Relaxed structures: amorphous Cu60N40

A learned potential made each cell by melting and quenching, and DFT then relaxed it at 0 K.

A cell of the glass, with its volume free (Cu60N40), relaxed in r2SCAN:
100
Lattice="10.7832 0 0 0 10.7832 0 0 0 10.7832" pbc="T T T"
Cu 0.982 5.229 0.058
N 8.836 7.401 0.139
Cu 9.233 9.19 0.098
Cu 9.999 3.12 0.324
N 9.653 0.135 0.425
Cu 0.665 0.35 0.648
N 5.488 6.699 0.579
Cu 3.507 6.114 0.739
N 2.487 7.692 0.763
Cu 9.289 5.777 0.883
Cu 2.99 9.466 0.991
N 4.369 4.415 1.104
N 4.951 9.611 1.126
Cu 6.291 0.339 1.151
N 2.458 0.552 1.187
Cu 2.081 2.398 1.372
N 1.63 4.163 1.434
Cu 6.006 5.239 1.637
N 9.52 4.2 1.806
Cu 8.419 7.834 2.008
Cu 5.518 7.927 1.983
Cu 8.211 2.904 2.084
Cu 9.278 0.526 2.193
N 7.387 1.264 2.323
Cu 1.635 7.377 2.385
Cu 3.172 4.584 2.575
Cu 1.799 0.125 2.842
Cu 0.362 4.629 2.782
N 6.741 4.057 2.867
Cu 5.026 10.208 2.942
Cu 5.947 2.378 3.314
N 1.884 5.662 3.397
Cu 8.347 4.951 3.488
N 0.391 7.939 3.663
N 5.471 8.372 3.823
N 8.4 8.401 3.767
Cu 10.006 9.436 3.876
N 9.223 0.396 4.075
Cu 7.385 0.54 4.219
N 5.511 0.781 4.152
N 4.254 4.954 4.187
N 10.028 5.011 4.239
Cu 5.384 6.522 4.161
N 0.948 10.368 4.341
Cu 6.292 4.279 4.765
N 7.347 5.97 4.832
Cu 0.199 6.469 4.863
Cu 6.998 9.052 4.856
Cu 1.5 8.667 5.02
Cu 3.96 3.35 5.085
Cu 2.903 5.922 5.067
Cu 4.299 8.898 5.177
Cu 2.322 0.53 5.33
Cu 8.76 7.418 5.325
Cu 10.485 0.698 5.41
Cu 10.575 4.236 5.793
Cu 4.904 0.514 5.982
N 1.671 6.988 5.98
N 3.555 1.836 6.084
N 2.802 9.42 6.163
N 6.066 9.786 6.334
Cu 1.848 2.631 6.623
N 6.409 4.422 6.636
Cu 7.397 0.196 6.826
Cu 7.573 5.916 6.849
N 0.796 1.006 6.892
N 9.342 6.773 7.022
Cu 7.426 3.072 7.225
Cu 2.986 7.817 7.22
N 0.806 4.044 7.297
Cu 4.999 5.263 7.401
Cu 0.453 6.242 7.354
Cu 9.92 1.516 7.593
Cu 6.524 8.471 7.593
Cu 1.616 10.259 7.732
N 8.08 1.528 7.947
Cu 4 1.973 7.973
Cu 2.412 4.824 7.966
N 3.614 6.292 8.134
N 4.031 3.882 8.286
N 7.432 7.043 8.442
N 2.177 8.752 8.703
N 5.129 8.543 8.908
N 2.898 0.653 8.953
Cu 6.502 1.633 9.023
Cu 10.673 4.1 8.98
Cu 9.246 6.931 8.952
Cu 3.777 9.793 8.999
Cu 1.251 1.44 9.329
N 0.233 6.112 9.335
N 10.37 2.267 9.446
Cu 4.707 6.774 9.575
N 4.881 2.11 9.686
Cu 8.814 1.073 9.814
Cu 1.523 7.461 9.927
Cu 4.399 3.935 10.118
Cu 5.956 9.642 10.141
N 7.117 0.304 10.231
Cu 7.063 6.927 10.343
Cu 3.734 1.14 10.732

A cell of the glass, with its volume free (Cu60N40), relaxed in r2SCAN:
100
Lattice="10.6666 0 0 0 10.6666 0 0 0 10.6666" pbc="T T T"
N 8.051 6.195 0.06
Cu 1.392 5.643 0.161
Cu 7.565 4.343 0.327
N 7.491 9.539 0.418
Cu 4.958 1.876 0.509
Cu 7.716 0.901 0.581
Cu 4.251 6.56 0.64
N 10.484 6.584 0.628
Cu 3.273 3.781 0.684
Cu 0.687 8.217 0.741
Cu 2.16 0.624 1.525
Cu 9.469 2.756 1.481
Cu 6.486 8.215 1.454
N 1.965 9.383 1.457
N 0.215 1.485 1.551
N 6.253 1.312 1.737
N 1.989 4.748 1.729
Cu 8.885 6.227 1.721
Cu 1.162 3.087 1.782
N 3.242 2.156 1.929
N 8.407 4.167 2.015
N 4.929 7.374 2.199
Cu 3.408 8.418 2.247
Cu 7.009 2.93 2.269
Cu 6.741 10.389 2.614
Cu 5.452 5.741 2.804
Cu 4.664 1.24 2.95
Cu 2.348 5.781 3.202
N 7.301 8.651 3.194
Cu 1.082 9.448 3.152
Cu 10.072 1.135 3.324
N 5.871 4.029 3.312
Cu 9.23 8.425 3.382
N 9.024 6.529 3.555
Cu 2.491 1.927 3.717
Cu 9.207 4.562 3.73
N 10.079 9.995 3.769
Cu 4.138 3.815 3.874
Cu 7.109 6.987 4.215
N 5.607 0.14 4.257
N 9.732 2.776 4.265
Cu 0.072 6.666 4.305
Cu 3.964 9.962 4.352
N 1.891 6.891 4.624
Cu 0.772 3.462 4.719
N 2.531 4.26 4.69
N 2.221 9.599 4.664
Cu 6.749 9.429 4.914
Cu 6.513 3.83 5.05
N 10.38 4.978 5.141
Cu 9.788 0.05 5.439
N 1.75 1.846 5.47
N 6.727 5.724 5.523
Cu 6.22 1.326 5.568
Cu 8.608 2.55 5.736
Cu 1.633 8.228 5.849
Cu 2.657 5.806 5.897
Cu 2.254 0.068 6.124
N 7.721 8.534 6.236
Cu 2.824 3.152 6.36
N 6.925 2.747 6.533
Cu 5.221 5.401 6.522
Cu 9.508 8.76 6.686
N 9.481 1.23 6.827
Cu 9.566 5.075 6.769
Cu 7.755 6.786 6.843
Cu 0.591 1.894 7.032
N 3.577 4.69 7.092
N 0.617 9.137 7.137
Cu 6.812 9.73 7.282
N 2.681 0.512 7.897
Cu 7.531 3.896 7.902
Cu 4.484 0.245 8.078
Cu 8.315 0.783 8.205
N 8.4 5.552 8.176
N 5.384 6.127 8.274
Cu 0.626 7.654 8.257
Cu 2.498 5.527 8.374
N 6.348 0.253 8.604
Cu 4.522 7.696 8.639
Cu 0.455 4.099 8.743
N 0.673 2.31 8.842
Cu 1.422 10.058 8.776
Cu 2.576 2.163 8.896
N 0.709 5.934 8.979
Cu 6.265 2.042 9.162
Cu 4.8 4.53 9.209
N 4.18 9.398 9.194
Cu 6.896 6.522 9.325
N 6.574 3.822 9.51
Cu 9.575 6.04 9.698
N 0.227 8.974 9.713
N 4.071 2.821 9.838
N 9.041 0.67 9.938
Cu 5.978 9.505 9.903
N 3.281 5.351 10.236
Cu 0.038 1.439 10.318
Cu 9.191 9.442 10.271
N 5.702 7.617 10.409
Cu 3.041 9.493 10.604

A cell of the glass, with its volume free (Cu60N40), relaxed in r2SCAN:
100
Lattice="11.0176 0 0 0 11.0176 0 0 0 11.0176" pbc="T T T"
Cu 9.02 5.513 0.358
Cu 8.747 8.613 0.359
Cu 0.751 9.571 0.622
N 0.986 4.178 0.857
N 8.367 1.364 1.047
Cu 8.004 3.159 1.001
N 9.305 7.121 1.228
Cu 5.854 4.745 1.34
Cu 0.304 2.51 1.375
N 4.373 7.51 1.396
Cu 7.32 10.925 1.447
Cu 2.732 8.343 1.577
N 4.019 4.583 1.66
N 7.65 4.825 1.782
Cu 0.27 5.386 2.025
Cu 2.247 3.887 2.236
Cu 10.662 7.865 2.231
Cu 5.686 8.13 2.546
N 1.119 9.03 2.452
Cu 8.011 6.591 2.566
N 6.292 9.959 2.574
Cu 4.559 3.093 2.7
N 10.816 1.386 2.756
Cu 8.947 1.605 2.805
Cu 4.184 6.212 2.754
Cu 0.388 10.709 2.759
Cu 8.049 3.905 3.413
N 0.043 6.461 3.494
Cu 4.924 10.79 3.534
N 5.117 1.598 3.589
N 7.209 7.947 3.606
Cu 1.059 2.365 3.752
Cu 2.34 9.394 3.831
N 2.72 3.323 3.99
Cu 7.473 9.783 4.033
N 8.017 5.622 4.332
Cu 6.775 1.642 4.376
N 8.446 2.364 4.418
N 4.457 5.825 4.554
N 4.084 9.473 4.582
Cu 6.236 5.536 4.809
Cu 1.327 6.976 4.784
Cu 3.806 2.099 4.95
Cu 9.807 5.927 4.94
Cu 4.053 7.619 4.853
Cu 3.333 4.525 5.341
Cu 7.883 7.439 5.293
N 0.305 2.343 5.601
Cu 0.695 4.169 5.636
N 8.346 9.365 5.623
N 1.884 10.105 5.568
Cu 1.171 0.736 5.675
Cu 9.457 2.568 5.893
Cu 3.642 10.773 5.884
N 0.352 5.91 5.986
N 2.574 7.481 6.073
N 4.479 1.391 6.617
N 8.949 6.407 6.628
Cu 7.531 10.643 6.64
Cu 1.873 8.973 7.046
N 3.814 4.984 7.092
Cu 4.916 3.22 7.165
Cu 7.973 4.908 7.168
Cu 8.844 8.652 7.252
Cu 10.62 6.861 7.484
Cu 2.872 1.574 7.556
Cu 0.1 2.668 7.556
Cu 2.596 6.325 7.616
N 9.254 3.365 7.654
Cu 5.122 0.226 7.918
Cu 7.712 2.319 7.855
N 6.966 0.674 8.005
N 6.531 3.93 7.981
Cu 5.36 5.59 8.01
Cu 2.66 3.892 8.124
N 1.236 7.534 8.232
N 1.664 10.253 8.533
N 1.591 2.363 8.665
N 9.66 7.956 8.76
Cu 0.166 9.086 8.944
Cu 5.592 8.247 8.955
N 4.968 9.914 9.208
Cu 8.069 7.217 9.328
Cu 9.739 2.996 9.44
N 6.27 6.588 9.385
Cu 0.851 0.783 9.502
N 2.297 5.234 9.499
Cu 6.781 10.604 9.544
Cu 3.174 9.76 9.571
Cu 7.047 4.858 9.672
Cu 1.992 7.047 9.969
Cu 1.281 3.613 10.144
N 10.891 10.403 10.238
N 8.52 4.009 10.406
N 10.72 1.89 10.644
N 2.263 8.684 10.796
N 8.006 10.181 10.825
Cu 9.452 0.435 10.868
Cu 3.418 4.982 10.954
Cu 5.268 6.832 10.957

A cell of the glass, with its volume free (Cu60N40), relaxed in r2SCAN:
100
Lattice="10.6277 0 0 0 10.6277 0 0 0 10.6277" pbc="T T T"
Cu 10.002 10.507 0.054
N 3.195 2.495 0.267
N 4.884 5.757 0.437
Cu 10.191 7.509 0.361
Cu 4.638 9.174 0.367
N 7.301 4.038 0.511
Cu 3.654 4.374 0.481
Cu 1.918 8.693 0.596
Cu 8.076 2.372 0.733
Cu 7.245 0.065 0.9
Cu 4.923 1.785 0.877
N 9.671 5.744 0.888
N 6.355 9.043 1.028
N 9.001 0.839 1.302
Cu 5.925 4.708 1.616
Cu 4.343 7.036 1.621
N 0.822 7.791 1.847
Cu 2.85 1.858 2.039
Cu 7.35 8.011 2.131
Cu 10.021 2.21 2.153
Cu 1.585 6.143 2.267
N 4.552 1.126 2.698
N 1.144 1.908 2.695
Cu 9.189 5.373 2.656
Cu 4.066 9.939 2.681
Cu 10.007 8.385 2.901
N 3.893 8.14 3.001
Cu 8.75 0.12 3.08
N 2.375 4.746 3.125
Cu 4.166 4.343 3.23
N 8.476 7.017 3.184
N 9.405 3.62 3.259
Cu 2.02 8.511 3.29
N 6.064 4.215 3.428
Cu 5.937 0.387 3.771
Cu 1.44 0.541 3.849
Cu 7.577 3.1 3.782
Cu 1.007 3.451 3.75
Cu 7.009 5.891 3.774
Cu 5.314 7.906 4.231
N 7.526 1.279 4.277
Cu 4.113 2.029 4.296
N 9.266 9.398 4.308
Cu 2.324 5.546 4.872
N 6.065 9.518 4.941
N 1.604 9.627 4.858
Cu 9.537 4.347 4.969
Cu 8.824 7.517 4.991
N 5.817 6.406 5.298
N 0.906 4.303 5.446
Cu 5.244 4.572 5.429
Cu 7.901 9.933 5.511
N 4.118 3.134 5.733
Cu 10.491 9.579 5.69
Cu 2.286 8.142 5.875
Cu 7.061 1.689 6.093
Cu 2.375 0.246 6.184
Cu 4.706 9.598 6.183
Cu 2.143 3.044 6.26
Cu 7.34 6.17 6.377
N 2.785 6.465 6.421
N 8.846 4.842 6.641
Cu 4.722 6.652 6.819
N 8.668 7.623 6.928
N 7.567 0.082 7.188
N 3.114 9.358 7.162
Cu 7.483 3.784 7.341
Cu 0.061 4.455 7.268
N 2.654 1.589 7.448
Cu 4.449 2.143 7.384
N 0.274 9.678 7.488
Cu 9.355 0.123 7.705
N 6.256 2.393 7.733
Cu 7.282 8.707 7.684
N 1.77 4.124 7.822
Cu 9.103 6.114 8.09
Cu 2.63 5.753 8.176
Cu 1.094 1.238 8.444
N 4.032 6.943 8.536
Cu 9.896 8.372 8.455
Cu 4.399 8.806 8.541
Cu 1.781 9.398 8.631
Cu 6.519 0.655 8.682
N 10.035 4.688 9.039
N 6.883 4.974 8.957
N 6.155 9.409 9
N 10.01 1.116 9.191
Cu 9.703 2.897 9.296
Cu 2.299 3.186 9.337
Cu 5.369 5.942 9.26
Cu 6.562 3.214 9.567
N 8.793 7.266 9.666
N 2.283 5.009 9.93
N 0.342 9.044 10.008
N 3.082 9.571 10.044
Cu 2.935 0.768 10.234
Cu 7.299 8.349 10.17
Cu 8.191 5.475 10.332
N 6.421 1.479 10.433
Cu 0.561 5.158 10.563

A cell of the glass, with its volume free (Cu60N40), relaxed in r2SCAN:
100
Lattice="10.956 0 0 0 10.956 0 0 0 10.956" pbc="T T T"
Cu 4.697 1.348 0.05
N 3.18 0.328 0.239
Cu 2.725 7.817 0.291
N 1.774 6.11 0.371
N 5.814 2.726 0.456
Cu 6.408 5.923 0.656
N 9.423 1.383 0.789
Cu 7.638 2.481 0.799
Cu 8.16 0.049 1.046
N 4.636 5.335 1.068
N 8.209 5.825 1.069
Cu 5.334 8.556 1.169
N 6.571 10.034 1.226
Cu 0.434 6.062 1.588
Cu 4.739 3.529 1.681
Cu 0.032 1.587 1.78
N 3.829 7.673 1.753
Cu 2.605 0.683 1.973
Cu 9.048 4.428 2.339
Cu 5.162 10.784 2.305
N 7.794 3.081 2.582
Cu 8.486 6.867 2.565
Cu 7.335 9.101 2.641
Cu 4.034 6.028 2.683
N 10.125 5.884 2.876
N 1.416 1.755 3.041
N 3.799 4.14 3.137
Cu 3.737 8.706 3.34
N 3.574 10.583 3.342
N 5.734 1.22 3.538
Cu 2.043 3.471 3.523
Cu 7.585 1.481 3.566
Cu 7.038 4.165 3.869
N 7.806 7.921 3.933
Cu 4.845 2.812 4.038
Cu 10.955 1.399 4.245
Cu 6.106 7.2 4.339
Cu 2.255 0.406 4.411
N 4.154 7.025 4.369
N 9.155 1.351 4.515
Cu 0.029 5.84 4.524
N 1.599 4.801 4.827
Cu 4.971 0.171 4.87
N 6.643 5.485 5.08
Cu 2.48 6.413 5.45
Cu 8.72 8.115 5.521
Cu 9.028 2.8 5.686
Cu 4.146 8.358 5.717
N 1.059 0.462 5.835
N 4.647 3.495 5.8
Cu 8.346 5.367 5.808
Cu 8.428 0.362 5.94
Cu 2.806 3.63 5.931
N 9.866 6.701 5.854
Cu 5.029 5.405 5.99
Cu 0.405 3.996 6.191
Cu 6.165 2.657 6.295
N 4.708 10.008 6.33
Cu 0.533 7.493 6.483
N 2.296 8.102 6.537
Cu 6.476 9.499 6.504
N 8.331 9.584 6.492
Cu 2.14 9.983 6.621
N 9.55 4.189 6.849
N 7.665 1.864 6.97
Cu 10.766 10.919 7.095
Cu 2.062 1.324 7.323
N 3.654 5.76 7.277
N 1.685 3.159 7.438
Cu 9.959 5.868 7.71
Cu 8.553 3.211 8.121
Cu 4.789 10.597 8.124
Cu 2.927 7.246 8.17
N 2.955 10.932 8.249
Cu 3.08 4.043 8.336
N 10.823 7.415 8.31
Cu 8.316 9.757 8.447
N 6.473 9.319 8.546
Cu 4.972 5.777 8.619
Cu 6.93 1.523 8.686
N 10.046 10.311 8.666
Cu 0.566 3.565 8.936
Cu 0.399 9.096 9.046
Cu 6.397 7.633 9.234
N 10.616 5.184 9.401
N 5.593 0.584 9.547
N 2.09 8.266 9.534
N 4.351 4.253 9.616
N 6.483 5.879 9.676
Cu 0.896 6.617 9.704
N 7.804 2.926 9.832
N 0.279 1.974 9.876
Cu 6.167 3.889 9.932
Cu 2.726 9.988 9.917
Cu 10.008 0.423 10.172
Cu 6.446 9.993 10.292
Cu 9.679 2.877 10.373
Cu 1.689 1.294 10.734
Cu 3.237 5.16 10.752
Cu 9.492 5.496 10.797

A cell of the glass, with its volume free (Cu60N40), relaxed in r2SCAN:
100
Lattice="10.9436 0 0 0 10.9436 0 0 0 10.9436" pbc="T T T"
N 2.859 2.55 0.15
N 3.852 5.349 0.307
Cu 3.368 0.63 0.384
Cu 8.684 10.909 0.396
Cu 5.967 0.692 0.469
N 0.102 9.144 0.536
Cu 6.908 9.086 0.509
N 3.124 8.14 0.641
Cu 8.249 5.833 0.96
Cu 10.109 2.606 1.28
Cu 5.558 5.17 1.273
Cu 0.635 10.786 1.347
Cu 3.069 3.95 1.444
N 9.98 0.745 1.505
Cu 3.505 6.617 1.69
N 7.969 9.819 1.816
N 2.408 10.704 1.788
Cu 10.626 7.937 1.87
N 6.732 1.434 1.964
Cu 7.271 3.192 2.179
N 7.157 5.068 2.262
Cu 2.984 9.078 2.392
N 4.146 5.081 2.62
Cu 2.33 1.341 2.721
N 9.106 3.199 2.741
Cu 10.03 4.821 2.737
N 2.073 3.206 2.924
Cu 5.257 1.568 3.002
N 10.67 6.52 3.032
Cu 8.375 8.525 2.996
Cu 7.246 10.874 3.148
Cu 9.627 1.235 3.254
Cu 1.49 6.908 3.365
N 3.262 7.533 3.474
Cu 7.792 6.148 3.659
N 3.794 1.676 4.041
Cu 3.545 3.595 4.116
Cu 0.961 3.801 4.242
Cu 4.04 6.026 4.379
Cu 8.609 3.164 4.624
N 8.493 7.608 4.562
Cu 10.404 7.361 4.657
N 6.708 0.084 4.916
N 8.014 4.862 5.036
N 9.356 1.498 5.083
Cu 2.679 0.881 5.236
Cu 2.769 8.058 5.187
Cu 0.054 0.654 5.273
Cu 6.268 4.773 5.434
Cu 5.17 0.849 5.616
N 4.446 4.54 5.564
N 10.904 4.147 5.719
Cu 8.24 0.346 6.111
Cu 6.28 9.688 6.142
Cu 9.427 5.157 6.305
N 10.632 8.125 6.335
N 1.429 0.308 6.415
Cu 10.185 2.574 6.596
Cu 8.733 7.976 6.564
Cu 0.793 9.588 6.599
N 3.898 1.474 6.838
Cu 4.775 3.227 6.948
N 2.228 8.393 6.896
Cu 4.297 5.694 7.026
Cu 6.65 6.738 7.173
Cu 0.921 7.049 7.237
N 8.024 9.669 7.205
N 5.739 8.38 7.302
Cu 0.802 4.509 7.361
N 8.431 6.235 7.399
Cu 2.133 1.751 7.524
Cu 3.932 8.358 7.544
N 8.896 1.502 7.665
N 0.651 2.702 8.119
Cu 4.609 0.717 8.403
N 1.508 5.829 8.471
N 4.095 6.747 8.517
Cu 7.289 2.048 8.575
N 5.558 2.703 8.597
Cu 6.871 8.995 8.687
Cu 8.637 10.829 8.678
Cu 10.022 2.085 9.141
Cu 8.042 5.887 9.185
Cu 0.121 6.349 9.525
Cu 6.238 4.076 9.633
Cu 4.072 2.761 9.737
Cu 2.889 5.844 9.687
Cu 1.572 2.768 9.818
Cu 5.452 6.568 9.768
N 8.524 1.312 9.96
N 8.296 9.473 9.978
N 4.779 0.09 10.13
N 5.824 8.379 10.146
N 9.458 6.34 10.481
Cu 9.703 8.288 10.468
N 10.824 2.921 10.599
N 6.753 5.52 10.634
Cu 4.277 9.336 10.69
Cu 10.16 4.606 10.813
Cu 1.469 8.104 10.803
